Relaxed crystal structures

NiPtInSb (P3m1), relaxed in r2SCAN:
{"group": "P3m1", "cell": {"a": 4.053, "c": 5.254}, "sites": [["Ni", "1a", 0, 0, 0], ["Pt", "1a", 0, 0, 0.5065], ["In", "1b", "1/3", "2/3", 0.2406], ["Sb", "1c", "2/3", "1/3", 0.7784]]}

CoNiSnSb (P3m1), relaxed in r2SCAN:
{"group": "P3m1", "cell": {"a": 3.894, "c": 5.112}, "sites": [["Ni", "1a", 0, 0, 0], ["Co", "1a", 0, 0, 0.5075], ["Sn", "1b", "1/3", "2/3", 0.2571], ["Sb", "1c", "2/3", "1/3", 0.7444]]}

NiPdInSb (P3m1), relaxed in r2SCAN:
{"group": "P3m1", "cell": {"a": 4.018, "c": 5.325}, "sites": [["Ni", "1a", 0, 0, 0], ["Pd", "1a", 0, 0, 0.5105], ["In", "1b", "1/3", "2/3", 0.2413], ["Sb", "1c", "2/3", "1/3", 0.7884]]}

Ni2InSb (Pmma), relaxed in r2SCAN:
{"group": "Pmma", "cell": {"a": 5.062, "b": 3.956, "c": 6.815}, "sites": [["Ni", "2a", 0, 0, 0], ["Ni", "2d", 0, 0.5, 0.5], ["In", "2e", 0.25, 0, 0.3359], ["Sb", "2f", 0.25, 0.5, 0.8287]]}

NiSbTe (P3m1), relaxed in r2SCAN:
{"group": "P3m1", "cell": {"a": 3.882, "c": 5.272}, "sites": [["Ni", "1a", 0, 0, 0], ["Te", "1b", "1/3", "2/3", 0.231], ["Sb", "1c", "2/3", "1/3", 0.7639]]}

NiPtInSb (P3m1), relaxed in r2SCAN:
{"group": "P3m1", "cell": {"a": 4.042, "c": 10.583}, "sites": [["Pt", "1a", 0, 0, 0], ["In", "1b", "1/3", "2/3", 0.1314], ["Pt", "1a", 0, 0, 0.2703], ["Sb", "1c", "2/3", "1/3", 0.4009], ["Ni", "1a", 0, 0, 0.5173], ["Sb", "1b", "1/3", "2/3", 0.6405], ["Ni", "1a", 0, 0, 0.7478], ["In", "1c", "2/3", "1/3", 0.8707]]}

NiPtInSb (P3m1), relaxed in r2SCAN:
{"group": "P3m1", "cell": {"a": 4.035, "c": 15.917}, "sites": [["Pt", "1a", 0, 0, 0], ["In", "1b", "1/3", "2/3", 0.0883], ["Pt", "1a", 0, 0, 0.1772], ["In", "1c", "2/3", "1/3", 0.2658], ["Pt", "1a", 0, 0, 0.3562], ["Sb", "1b", "1/3", "2/3", 0.4436], ["Ni", "1a", 0, 0, 0.521], ["Sb", "1c", "2/3", "1/3", 0.6003], ["Ni", "1a", 0, 0, 0.6772], ["Sb", "1b", "1/3", "2/3", 0.7595], ["Ni", "1a", 0, 0, 0.8317], ["In", "1c", "2/3", "1/3", 0.9118]]}
